Relaxed structures: P63/mmc Ti3AlC2(0001) on Pmc21 AlGaN2(010) [wurtzite (10-10)]

2 cells of Ti3AlC2(0001) on 1 of AlGaN2(010), with [11-20] along [100]; the film is strained by +2.4% and −4.2% in the plane and +0.8% along its normal. The learned potential PET-MAD placed the film on the substrate, for up to three pairs of terminations. DFT then relaxed up to 6 Å on each side of the interface, with the rest of the substrate held and the rest of the film rigid, and the same atoms of each slab alone.

The interface (12 Al, 8 C, 8 Ga, 16 N and 12 Ti atoms), relaxed in r2SCAN+rVV10:
56
Lattice="3.1415 0 0 0 5.0877 0 0 0 51.84" pbc="T T F"
N 0 1.965 6.798
Ga 3.141 0.17 7.012
Al 1.572 2.531 7.561
N 1.571 4.422 7.667
N 1.57 1.895 9.402
Al 1.571 0.012 9.486
Ga 3.141 2.53 10.33
N 3.141 4.499 10.312
Ga 0 0.002 12.17
N 0 1.963 12.199
Al 1.571 2.544 13.071
N 1.571 4.433 13.108
N 1.571 1.889 14.836
Al 1.571 0 14.873
N 0 4.507 15.745
Ga 0 2.546 15.774
Ga 0 0.002 17.605
N 0 1.963 17.634
Al 1.571 2.544 18.506
N 1.571 4.433 18.543
Al 1.571 0 20.308
N 1.571 1.889 20.271
Ga 0 2.546 21.209
N 0 4.507 21.18
Ga 3.141 0.005 23.042
N 3.141 1.963 23.057
Al 1.57 2.552 23.922
N 1.57 4.437 23.978
N 1.57 1.879 25.671
Al 1.57 5.084 25.759
Ga 3.141 2.514 26.644
N 3.141 4.542 26.65
Ti 3.14 4.244 28.667
Ti 1.569 1.695 28.784
C 3.14 0.852 29.822
C 1.569 3.396 29.776
Ti 1.569 0.01 31.096
Ti 3.14 2.559 31.109
C 1.569 1.71 32.399
C 3.14 4.256 32.389
Ti 3.14 0.882 33.48
Ti 1.569 3.426 33.48
Al 1.568 0.046 35.772
Al 3.139 2.59 35.772
Ti 3.14 0.881 38.064
Ti 1.569 3.425 38.064
C 1.568 1.714 39.155
C 3.139 4.258 39.155
Ti 1.567 0.01 40.452
Ti 3.137 2.554 40.452
C 3.138 0.857 41.743
C 1.568 3.4 41.743
Ti 1.567 1.688 42.836
Ti 3.138 4.232 42.836
Al 0.001 2.489 45.081
Al 1.571 5.033 45.081

The strained slab of P63/mmc Ti3AlC2(0001) alone (4 Al, 8 C and 12 Ti atoms), relaxed in r2SCAN+rVV10:
24
Lattice="3.1415 0 0 0 5.0877 0 0 0 30.24" pbc="T T F"
Ti 1.567 1.725 6.963
Ti 3.138 4.269 6.963
C 3.138 0.898 8
C 1.567 3.442 8
Ti 1.567 0.053 9.329
Ti 3.138 2.597 9.329
C 1.567 1.752 10.616
C 3.138 4.296 10.616
Ti 3.138 0.921 11.699
Ti 1.567 3.465 11.699
Al 1.567 0.086 13.992
Al 3.137 2.63 13.992
Ti 3.138 0.921 16.284
Ti 1.567 3.464 16.284
C 1.566 1.753 17.375
C 3.137 4.297 17.375
Ti 1.565 0.05 18.671
Ti 3.135 2.594 18.671
C 3.136 0.896 19.963
C 1.566 3.44 19.963
Ti 1.566 1.728 21.056
Ti 3.136 4.272 21.056
Al 3.14 2.528 23.301
Al 1.569 5.072 23.301

The interface (12 Al, 8 C, 8 Ga, 16 N and 12 Ti atoms), relaxed in r2SCAN+rVV10:
56
Lattice="3.1415 0 0 0 5.0877 0 0 0 51.84" pbc="T T F"
N 0 1.965 6.79
Ga 3.141 0.17 7.004
Al 1.572 2.531 7.553
N 1.571 4.422 7.659
N 1.57 1.895 9.395
Al 1.571 0.012 9.479
Ga 3.141 2.53 10.322
N 3.141 4.499 10.304
Ga 0 0.002 12.162
N 0 1.963 12.191
Al 1.571 2.544 13.063
N 1.571 4.433 13.1
N 1.571 1.889 14.828
Al 1.571 0 14.865
N 0 4.507 15.737
Ga 0 2.546 15.766
Ga 0 0.002 17.597
N 0 1.963 17.626
Al 1.571 2.544 18.498
N 1.571 4.433 18.535
Al 1.571 0 20.3
N 1.571 1.889 20.263
Ga 0 2.546 21.201
N 0 4.507 21.172
Ga 3.14 0.005 23.035
N 3.14 1.963 23.05
Al 1.569 2.551 23.91
N 1.569 4.438 23.98
N 1.568 1.877 25.662
Al 1.568 5.076 25.765
Ga 3.139 2.517 26.642
N 3.139 4.496 26.65
Al 3.138 4.77 28.55
Al 1.566 1.988 28.838
Ti 1.566 0.281 30.881
Ti 3.136 2.849 30.956
C 3.136 1.13 32.01
C 1.565 3.679 32.033
Ti 1.565 1.971 33.305
Ti 3.136 4.525 33.305
C 1.565 0.279 34.605
C 3.136 2.823 34.605
Ti 3.137 1.111 35.693
Ti 1.566 3.655 35.693
Al 1.566 1.945 37.987
Al 3.137 4.489 37.987
Ti 3.137 1.111 40.28
Ti 1.566 3.655 40.28
C 1.567 0.28 41.363
C 3.138 2.824 41.363
Ti 1.567 1.982 42.654
Ti 3.138 4.526 42.654
C 3.136 1.145 43.975
C 1.565 3.689 43.975
Ti 1.565 0.317 45.041
Ti 3.135 2.861 45.041

The strained slab of P63/mmc Ti3AlC2(0001) alone (4 Al, 8 C and 12 Ti atoms), relaxed in r2SCAN+rVV10:
24
Lattice="3.1415 0 0 0 5.0877 0 0 0 30.24" pbc="T T F"
Al 1.561 2.055 6.944
Al 3.131 4.599 6.945
Ti 1.56 0.316 9.18
Ti 3.131 2.86 9.18
C 3.131 1.152 10.282
C 1.56 3.696 10.282
Ti 1.56 1.995 11.567
Ti 3.131 4.539 11.567
C 1.56 0.299 12.866
C 3.131 2.843 12.866
Ti 3.132 1.131 13.955
Ti 1.561 3.675 13.955
Al 1.561 1.965 16.248
Al 3.132 4.509 16.248
Ti 3.132 1.13 18.542
Ti 1.561 3.674 18.542
C 1.562 0.299 19.625
C 3.133 2.843 19.625
Ti 1.562 2.001 20.915
Ti 3.133 4.545 20.915
C 3.131 1.165 22.236
C 1.561 3.708 22.236
Ti 1.56 0.337 23.302
Ti 3.131 2.881 23.302
